Relaxed structures: Pm-3m ScRh3(100) on P-43n Ag3PO4(100)

5 cells of ScRh3(100) on 2 of Ag3PO4(100), with [02-1] along [011]; the film is strained by −2.8% and −2.8% in the plane and +3.2% along its normal. The learned potential PET-MAD placed the film on the substrate, for up to three pairs of terminations. DFT then relaxed up to 6 Å on each side of the interface, with the rest of the substrate held and the rest of the film rigid, and the same atoms of each slab alone.

The interface (48 Ag, 64 O, 16 P, 45 Rh and 15 Sc atoms), relaxed in r2SCAN+rVV10:
188
Lattice="5.9819 5.9819 0 -5.9819 5.9819 0 0 0 48" pbc="T T F"
Ag 2.973 5.968 6.658
O 2.196 4.005 6.758
O 3.768 7.925 6.758
O -1.957 8.131 6.811
O 1.956 9.794 6.826
P 2.922 8.937 7.624
P -2.924 8.977 7.615
Ag -0.109 1.555 7.709
Ag 0.108 4.348 7.71
Ag 0.008 7.542 7.743
Ag -0.008 10.333 7.749
O 2.02 2.115 8.394
O -2.009 3.834 8.392
O -2.098 9.849 8.64
O 2.102 8.078 8.66
Ag -2.992 5.967 9.098
Ag 2.988 5.973 9.477
O -5.035 5.12 9.863
O 0.894 5.075 9.857
O -0.945 6.817 9.852
O 5.089 6.862 9.851
Ag -1.587 3.006 10.642
Ag 1.495 2.955 10.642
P -0.037 5.946 10.748
P -5.951 5.995 10.749
Ag -1.566 8.964 10.732
Ag 1.465 8.961 10.746
O 0.899 0.947 11.632
O -0.907 5.017 11.632
O 0.841 6.855 11.645
O -0.846 11.071 11.648
Ag -2.991 5.982 12.245
Ag 2.991 5.982 12.245
O -2.097 2.097 12.847
O -3.885 3.885 12.847
O 2.097 3.885 12.847
O -2.097 8.079 12.847
Ag 0 1.496 13.741
P -2.991 2.991 13.741
P 2.991 2.991 13.741
Ag 0 4.486 13.741
Ag 0 7.477 13.741
Ag 0 10.468 13.741
O 2.097 2.097 14.634
O -2.097 3.885 14.634
O 3.885 3.885 14.634
O 2.097 8.079 14.634
Ag -2.991 5.982 15.236
Ag 2.991 5.982 15.236
O -0.893 0.893 15.838
O -5.088 5.088 15.838
O 0.894 5.088 15.838
O -0.894 6.875 15.838
P 0 0 16.732
Ag -1.496 2.991 16.732
Ag 1.496 2.991 16.732
P 0 5.982 16.732
Ag -1.496 8.973 16.732
Ag 1.496 8.973 16.732
O 0.893 0.893 17.625
O -0.894 5.088 17.625
O 5.088 5.088 17.625
O 0.894 6.875 17.625
Ag -2.991 5.982 18.227
Ag 2.991 5.982 18.227
O -2.097 2.097 18.829
O -3.885 3.885 18.829
O 2.097 3.885 18.829
O -2.097 8.079 18.829
Ag 0 1.496 19.723
P -2.991 2.991 19.723
P 2.991 2.991 19.723
Ag 0 4.486 19.723
Ag 0 7.477 19.723
Ag 0 10.468 19.723
O 2.097 2.097 20.616
O -2.097 3.885 20.616
O 3.885 3.885 20.616
O 2.097 8.079 20.616
Ag -2.991 5.982 21.218
Ag 2.991 5.982 21.218
O -0.893 0.893 21.82
O -5.088 5.088 21.82
O 0.894 5.088 21.82
O -0.894 6.875 21.82
P 0 0 22.714
Ag -1.496 2.991 22.714
Ag 1.496 2.991 22.714
P 0 5.982 22.714
Ag -1.496 8.973 22.714
Ag 1.496 8.973 22.714
O 0.893 0.893 23.607
O -0.894 5.088 23.607
O 5.088 5.088 23.607
O 0.894 6.875 23.607
Ag -2.991 5.982 24.209
Ag 2.991 5.982 24.209
O -2.168 2.249 24.843
O 2.161 3.85 24.813
O 1.772 9.757 24.839
O -1.99 8.08 24.901
Ag -0.104 1.442 25.689
Ag -0.063 4.356 25.733
P -2.943 8.966 25.744
P 2.856 9.07 25.729
Ag 0.055 7.33 25.808
Ag -0.056 10.332 25.915
O -2.339 4.237 26.402
O -3.858 8.093 26.643
O 3.9 3.901 26.683
O 2.149 8.134 26.743
Ag -3.45 5.993 26.897
Ag 3.236 6.096 27.029
O 1.248 4.595 27.635
O -0.066 0.321 27.809
O -0.431 6.464 27.953
O -1.345 2.465 28.091
P 0.598 5.535 28.63
P -0.559 1.401 28.795
Ag -0.413 8.774 28.901
Ag 2.834 3.244 28.976
Ag 2.571 8.742 29.114
Ag -4.777 5.022 29.232
Ag -2.338 6.483 29.347
O 1.711 6.341 29.357
O 0.641 1.971 29.619
O -0.123 4.717 29.758
O 4.531 6.665 29.882
Sc 0.464 3.325 31.205
Rh -4.19 6.922 31.349
Sc 1.666 6.887 31.336
Rh 0.608 9.281 31.366
Rh -1.944 2.108 31.518
Rh 2.901 4.448 31.478
Sc -3.066 4.519 31.51
Sc 5.329 5.638 31.493
Rh -0.737 5.78 31.517
Sc -1.811 8.204 31.522
Rh -0.061 1.528 33.38
Rh 2.286 2.736 33.418
Rh -1.268 3.903 33.424
Rh 1.111 5.106 33.4
Rh -2.48 6.34 33.423
Rh 3.493 6.304 33.441
Rh -4.837 5.123 33.451
Rh -0.057 7.509 33.454
Rh 2.306 8.704 33.454
Rh -1.25 9.896 33.476
Rh -1.865 2.134 35.438
Sc 0.522 3.332 35.435
Sc -3.061 4.534 35.431
Rh 2.913 4.529 35.446
Rh -0.672 5.719 35.446
Sc 5.306 5.738 35.433
Rh -4.274 6.931 35.436
Sc 1.717 6.909 35.445
Sc -1.883 8.11 35.435
Rh 0.52 9.316 35.45
Rh -0.078 1.537 37.441
Rh 2.314 2.732 37.443
Rh -1.276 3.928 37.443
Rh -4.865 5.124 37.443
Rh 1.118 5.126 37.441
Rh -2.471 6.322 37.441
Rh 3.51 6.321 37.443
Rh -0.079 7.517 37.443
Rh 2.315 8.715 37.441
Rh -1.274 9.911 37.441
Rh -1.873 2.136 39.434
Sc 0.52 3.334 39.41
Sc -3.069 4.53 39.41
Rh 2.913 4.529 39.434
Rh -0.676 5.726 39.434
Sc 5.306 5.727 39.41
Rh -4.265 6.922 39.434
Sc 1.717 6.923 39.41
Sc -1.873 8.12 39.41
Rh 0.52 9.315 39.434
Rh -0.076 1.536 41.344
Rh 2.316 2.73 41.344
Rh -1.274 3.927 41.344
Rh -4.863 5.123 41.344
Rh 1.121 5.126 41.344
Rh -2.469 6.322 41.344
Rh 3.512 6.319 41.344
Rh -0.077 7.516 41.344
Rh 2.317 8.715 41.344
Rh -1.272 9.911 41.344

The strained slab of Pm-3m ScRh3(100) alone (45 Rh and 15 Sc atoms), relaxed in r2SCAN+rVV10:
60
Lattice="5.9819 5.9819 0 -5.9819 5.9819 0 0 0 23.04" pbc="T T F"
Sc 0.519 3.316 6.485
Sc -3.07 4.512 6.485
Sc 5.304 5.709 6.485
Sc 1.715 6.905 6.485
Sc -1.874 8.101 6.485
Rh -1.874 2.119 6.644
Rh 2.912 4.512 6.644
Rh -0.677 5.709 6.644
Rh -4.267 6.905 6.644
Rh 0.519 9.298 6.644
Rh -0.079 1.521 8.565
Rh 2.313 2.717 8.565
Rh -1.276 3.914 8.565
Rh -4.865 5.11 8.565
Rh 1.117 5.11 8.565
Rh -2.472 6.307 8.565
Rh 3.51 6.306 8.565
Rh -0.079 7.503 8.565
Rh 2.313 8.699 8.565
Rh -1.276 9.896 8.565
Sc 0.519 3.316 10.549
Sc -3.07 4.512 10.549
Sc 5.304 5.708 10.549
Sc 1.715 6.905 10.549
Sc -1.874 8.101 10.549
Rh -1.874 2.119 10.586
Rh 2.912 4.512 10.586
Rh -0.677 5.708 10.586
Rh -4.267 6.904 10.586
Rh 0.519 9.297 10.586
Rh -0.079 1.522 12.562
Rh 2.313 2.717 12.564
Rh -1.276 3.913 12.564
Rh -4.866 5.109 12.564
Rh 1.118 5.111 12.562
Rh -2.472 6.307 12.562
Rh 3.509 6.306 12.564
Rh -0.08 7.502 12.564
Rh 2.314 8.7 12.562
Rh -1.275 9.896 12.562
Sc 0.519 3.319 14.531
Sc -3.07 4.516 14.531
Sc 5.305 5.712 14.531
Sc 1.716 6.908 14.531
Sc -1.873 8.105 14.531
Rh -1.873 2.122 14.555
Rh 2.912 4.514 14.555
Rh -0.677 5.711 14.555
Rh -4.266 6.907 14.555
Rh 0.519 9.3 14.555
Rh -0.077 1.522 16.465
Rh 2.315 2.715 16.465
Rh -1.275 3.912 16.465
Rh -4.864 5.108 16.465
Rh 1.12 5.111 16.465
Rh -2.469 6.307 16.465
Rh 3.511 6.304 16.465
Rh -0.078 7.501 16.465
Rh 2.316 8.7 16.465
Rh -1.273 9.896 16.465

The interface (48 Ag, 64 O, 16 P, 45 Rh and 15 Sc atoms), relaxed in r2SCAN+rVV10:
188
Lattice="5.9819 5.9819 0 -5.9819 5.9819 0 0 0 48" pbc="T T F"
Ag 2.973 5.968 6.714
O 2.196 4.005 6.813
O 3.768 7.925 6.813
O -1.957 8.131 6.866
O 1.956 9.794 6.882
P 2.922 8.937 7.68
P -2.924 8.977 7.671
Ag -0.109 1.555 7.765
Ag 0.108 4.348 7.766
Ag 0.008 7.542 7.799
Ag -0.008 10.333 7.804
O 2.02 2.115 8.449
O -2.009 3.834 8.447
O 2.102 8.078 8.715
O -2.098 9.849 8.695
Ag -2.992 5.967 9.153
Ag 2.988 5.973 9.533
O -5.035 5.12 9.918
O 0.894 5.075 9.913
O -0.945 6.817 9.907
O 5.089 6.862 9.906
Ag -1.587 3.006 10.697
Ag 1.495 2.955 10.697
P -0.037 5.946 10.803
P -5.951 5.995 10.804
Ag -1.566 8.964 10.787
Ag 1.465 8.961 10.801
O 0.899 0.947 11.688
O -0.907 5.017 11.688
O 0.841 6.855 11.7
O -0.846 11.071 11.703
Ag -2.991 5.982 12.301
Ag 2.991 5.982 12.301
O -2.097 2.097 12.902
O -3.885 3.885 12.902
O 2.097 3.885 12.902
O -2.097 8.079 12.902
Ag 0 1.496 13.796
P -2.991 2.991 13.796
P 2.991 2.991 13.796
Ag 0 4.486 13.796
Ag 0 7.477 13.796
Ag 0 10.468 13.796
O 2.097 2.097 14.69
O -2.097 3.885 14.69
O 3.885 3.885 14.69
O 2.097 8.079 14.69
Ag -2.991 5.982 15.292
Ag 2.991 5.982 15.292
O -0.893 0.893 15.893
O -5.088 5.088 15.893
O 0.894 5.088 15.893
O -0.894 6.875 15.893
P 0 0 16.787
Ag -1.496 2.991 16.787
Ag 1.496 2.991 16.787
P 0 5.982 16.787
Ag -1.496 8.973 16.787
Ag 1.496 8.973 16.787
O 0.893 0.893 17.681
O -0.894 5.088 17.681
O 5.088 5.088 17.681
O 0.894 6.875 17.681
Ag -2.991 5.982 18.282
Ag 2.991 5.982 18.282
O -2.097 2.097 18.884
O -3.885 3.885 18.884
O 2.097 3.885 18.884
O -2.097 8.079 18.884
Ag 0 1.496 19.778
P -2.991 2.991 19.778
P 2.991 2.991 19.778
Ag 0 4.486 19.778
Ag 0 7.477 19.778
Ag 0 10.468 19.778
O 2.097 2.097 20.672
O -2.097 3.885 20.672
O 3.885 3.885 20.672
O 2.097 8.079 20.672
Ag -2.991 5.982 21.273
Ag 2.991 5.982 21.273
O -0.893 0.893 21.875
O -5.088 5.088 21.875
O 0.894 5.088 21.875
O -0.894 6.875 21.875
P 0 0 22.769
Ag -1.496 2.991 22.769
Ag 1.496 2.991 22.769
P 0 5.982 22.769
Ag -1.496 8.973 22.769
Ag 1.496 8.973 22.769
O 0.893 0.893 23.663
O -0.894 5.088 23.663
O 5.088 5.088 23.663
O 0.894 6.875 23.663
Ag -2.991 5.982 24.264
Ag 2.991 5.982 24.264
O 2.314 3.83 24.874
O 2.052 9.87 24.895
O -2.102 2.159 24.981
O -1.969 7.966 24.975
Ag 0.033 1.825 25.661
Ag 0.023 4.687 25.68
Ag -0.089 10.701 25.741
P -2.865 8.912 25.84
P -3.023 3.071 25.853
Ag 0.083 7.688 25.914
O -2.144 4.029 26.708
O -3.887 8.048 26.671
O 2.107 8.167 26.794
O -1.987 9.671 26.844
Ag -3.118 6.021 26.989
Ag 3.456 6.053 27.089
O 1.406 5.172 27.379
O -0.525 1.012 27.862
O 0.671 10.768 27.876
O -0.651 6.476 28.014
P 0.508 5.607 28.539
P 0.041 11.853 28.747
Ag 1.943 2.959 28.948
Ag 1.469 9.005 29.13
Ag -1.8 2.289 29.164
O -0.029 4.299 29.192
Ag -2.426 4.905 29.338
Ag -1.413 8.223 29.254
O 1.366 6.385 29.599
O 4.886 5.315 29.653
O -4.843 6.467 29.676
Rh 0.673 1.784 31.314
Rh -0.663 4.114 31.344
Rh 1.76 5.141 31.34
Rh 4.08 6.459 31.328
Rh 0.524 7.598 31.329
Rh -0.677 9.957 31.287
Rh -4.137 5.265 31.359
Rh -1.82 6.521 31.466
Rh 2.953 8.845 31.47
Rh -2.988 8.862 31.462
Sc -1.154 2.241 33.3
Rh 1.189 3.477 33.349
Rh -2.389 4.637 33.329
Sc 3.593 4.7 33.346
Sc 0.016 5.858 33.347
Rh 2.404 7.076 33.325
Sc 1.144 9.482 33.313
Rh -0.018 11.853 33.299
Sc -3.62 7.045 33.367
Rh -1.18 8.281 33.354
Rh 0.578 1.668 35.333
Rh -0.604 4.058 35.328
Rh -4.196 5.26 35.326
Rh 1.786 5.278 35.343
Rh -1.805 6.458 35.333
Rh 4.18 6.468 35.322
Rh 0.589 7.665 35.336
Rh -3 8.862 35.323
Rh 2.984 8.854 35.298
Rh -0.604 10.063 35.322
Sc -1.214 2.275 37.316
Rh 1.18 3.47 37.334
Rh -2.409 4.667 37.334
Sc 3.572 4.668 37.316
Sc -0.017 5.864 37.316
Sc -3.607 7.061 37.316
Rh 2.377 7.059 37.334
Rh -1.213 8.256 37.334
Sc 1.179 9.453 37.316
Rh -0.016 11.845 37.334
Rh 0.583 1.674 39.317
Rh -0.613 4.068 39.317
Rh -4.202 5.264 39.317
Rh 1.779 5.263 39.317
Rh -1.81 6.459 39.317
Rh 4.173 6.46 39.317
Rh 0.583 7.657 39.317
Rh -3.006 8.853 39.317
Rh 2.975 8.852 39.317
Rh -0.614 10.048 39.317
Sc -1.211 2.274 41.307
Rh 1.184 3.471 41.281
Rh -2.405 4.667 41.281
Sc 3.575 4.667 41.307
Sc -0.015 5.863 41.307
Sc -3.604 7.059 41.307
Rh 2.381 7.06 41.281
Rh -1.208 8.256 41.281
Sc 1.182 9.452 41.307
Rh -0.012 11.845 41.281

The strained slab of Pm-3m ScRh3(100) alone (45 Rh and 15 Sc atoms), relaxed in r2SCAN+rVV10:
60
Lattice="5.9819 5.9819 0 -5.9819 5.9819 0 0 0 23.04" pbc="T T F"
Rh 0.578 1.67 6.554
Rh -0.618 4.063 6.554
Rh -4.207 5.259 6.554
Rh 1.774 5.259 6.554
Rh -1.815 6.455 6.554
Rh 4.167 6.456 6.554
Rh 0.578 7.652 6.554
Rh -3.011 8.848 6.554
Rh 2.971 8.848 6.554
Rh -0.618 10.044 6.554
Sc -1.217 2.268 8.487
Rh 1.176 3.465 8.528
Rh -2.413 4.661 8.528
Sc 3.569 4.661 8.487
Sc -0.02 5.858 8.487
Sc -3.609 7.054 8.487
Rh 2.373 7.054 8.528
Rh -1.216 8.25 8.528
Sc 1.176 9.447 8.487
Rh -0.02 11.839 8.528
Rh 0.578 1.67 10.484
Rh -0.618 4.063 10.484
Rh -4.208 5.259 10.484
Rh 1.774 5.259 10.484
Rh -1.815 6.456 10.484
Rh 4.167 6.456 10.484
Rh 0.578 7.652 10.484
Rh -3.011 8.848 10.484
Rh 2.971 8.849 10.484
Rh -0.618 10.045 10.484
Sc -1.218 2.269 12.474
Rh 1.176 3.465 12.493
Rh -2.413 4.661 12.493
Sc 3.568 4.662 12.474
Sc -0.021 5.858 12.474
Sc -3.611 7.055 12.474
Rh 2.372 7.054 12.493
Rh -1.217 8.25 12.493
Sc 1.175 9.448 12.474
Rh -0.02 11.839 12.493
Rh 0.579 1.668 14.475
Rh -0.617 4.062 14.475
Rh -4.206 5.258 14.475
Rh 1.775 5.257 14.475
Rh -1.814 6.453 14.475
Rh 4.169 6.455 14.475
Rh 0.579 7.651 14.475
Rh -3.01 8.848 14.475
Rh 2.971 8.846 14.475
Rh -0.618 10.043 14.475
Rh 1.18 3.465 16.439
Rh -2.409 4.661 16.439
Rh 2.377 7.054 16.439
Rh -1.212 8.251 16.439
Rh -0.016 11.84 16.439
Sc -1.215 2.268 16.466
Sc 3.571 4.661 16.466
Sc -0.019 5.857 16.466
Sc -3.608 7.054 16.466
Sc 1.178 9.447 16.466
